Relaxed structures: Mo(110) on LiYF4(112) (scheelite structure)

The metal film is strained to fit the substrate, and the learned potential PET-MAD placed it. DFT then relaxed the substrate's upper half and the film's two nearest planes, with the rest of the film rigid.

The substrate's slab alone (48 F, 12 Li and 12 Y atoms), relaxed in r2SCAN+rVV10:
72
Lattice="-7.2613 6.4623 0 -7.2613 -6.4623 0 0 0 28.0922" pbc="T T F"
F -8.459 0.809 5.5
F -1.198 0.809 5.5
F -10.982 -1.295 5.834
F -3.721 -1.295 5.834
F -12.896 1.029 5.938
F -5.635 1.029 5.938
F -7.106 -1.952 6.214
F -7.106 4.51 6.214
Li -12.624 -0.77 6.499
Li -5.363 -0.77 6.499
Y -7.234 -4.217 6.705
F -9.295 -3.234 6.669
Y -9.093 -0.933 6.69
Y -1.832 -0.933 6.69
Y -7.234 2.245 6.705
Li -10.995 2.269 6.659
Li -3.734 2.269 6.659
F -9.295 3.228 6.669
F -5.236 -3.502 7.533
F -5.236 2.961 7.533
F -10.359 0.779 7.56
F -3.098 0.779 7.56
F -7.612 -6.054 7.891
F -7.612 0.409 7.891
F -12.287 -1.01 8.483
F -5.026 -1.01 8.483
F -7.491 -3.393 8.804
F -9.491 -1.293 8.842
F -2.23 -1.293 8.842
F -7.491 3.07 8.804
F -10.683 2.619 9.544
F -3.422 2.619 9.544
Li -7.261 -6.119 9.683
Li -9.077 -2.888 9.684
Y -5.446 -2.888 9.684
Y -10.892 0.343 9.683
Li -7.261 0.343 9.683
Y -3.631 0.343 9.683
Li -9.077 3.574 9.684
Y -5.446 3.574 9.684
F -12.916 1.298 9.822
F -5.655 1.298 9.822
F -6.851 -1.254 10.524
F -6.851 5.208 10.524
F -8.849 0.845 10.564
F -1.588 0.845 10.564
F -11.314 -1.536 10.885
F -4.053 -1.536 10.885
F -8.731 -2.957 11.475
F -8.731 3.505 11.475
F -5.983 -3.327 11.805
F -11.105 0.954 11.833
F -3.844 0.954 11.833
F -5.983 3.136 11.805
F -7.048 -5.776 12.698
Y -9.108 -4.794 12.662
Y -7.251 -1.615 12.675
F -7.048 0.686 12.698
Li -12.607 1.647 12.708
Li -5.346 1.647 12.708
Y -9.108 1.669 12.662
Y -7.251 4.847 12.675
Li -10.983 -1.779 12.865
Li -3.722 -1.779 12.865
F -9.238 -0.597 13.152
F -1.977 -0.597 13.152
F -10.711 2.882 13.43
F -3.449 2.882 13.43
F -12.625 -1.256 13.534
F -5.363 -1.256 13.534
F -7.884 -3.357 13.866
F -7.884 3.106 13.866

The strained film alone (56 Mo atoms), relaxed in r2SCAN+rVV10:
56
Lattice="-7.2613 6.4623 0 -7.2613 -6.4623 0 0 0 28.0922" pbc="T T F"
Mo -6.283 -4.481 15.884
Mo -8.876 -4.02 15.884
Mo -4.727 -2.174 15.884
Mo -7.32 -1.712 15.884
Mo -9.913 -1.25 15.884
Mo -12.507 -0.789 15.884
Mo -0.577 -0.327 15.884
Mo -3.171 0.134 15.884
Mo -5.764 0.596 15.884
Mo -8.357 1.058 15.884
Mo -10.951 1.519 15.884
Mo -4.208 2.904 15.884
Mo -6.801 3.365 15.884
Mo -9.395 3.827 15.884
Mo -8.355 -5.409 18.052
Mo -4.205 -3.562 18.052
Mo -6.799 -3.101 18.052
Mo -9.392 -2.639 18.052
Mo -11.985 -2.177 18.052
Mo -2.649 -1.254 18.052
Mo -5.243 -0.793 18.052
Mo -7.836 -0.331 18.052
Mo -10.429 0.131 18.052
Mo -13.023 0.592 18.052
Mo -3.687 1.515 18.052
Mo -6.28 1.977 18.052
Mo -8.873 2.439 18.052
Mo -7.317 4.747 18.052
Mo -6.283 -4.487 20.325
Mo -8.876 -4.026 20.325
Mo -4.727 -2.179 20.325
Mo -7.32 -1.718 20.325
Mo -9.914 -1.256 20.325
Mo -12.507 -0.795 20.325
Mo -0.577 -0.333 20.325
Mo -3.171 0.128 20.325
Mo -5.764 0.59 20.325
Mo -8.357 1.052 20.325
Mo -10.951 1.513 20.325
Mo -4.208 2.898 20.325
Mo -6.801 3.36 20.325
Mo -9.395 3.821 20.325
Mo -8.358 -5.411 22.548
Mo -4.208 -3.564 22.548
Mo -6.802 -3.103 22.548
Mo -9.395 -2.641 22.548
Mo -11.988 -2.179 22.548
Mo -2.652 -1.256 22.548
Mo -5.246 -0.795 22.548
Mo -7.839 -0.333 22.548
Mo -10.432 0.129 22.548
Mo -13.025 0.59 22.548
Mo -3.69 1.513 22.548
Mo -6.283 1.975 22.548
Mo -8.876 2.436 22.548
Mo -7.32 4.744 22.548
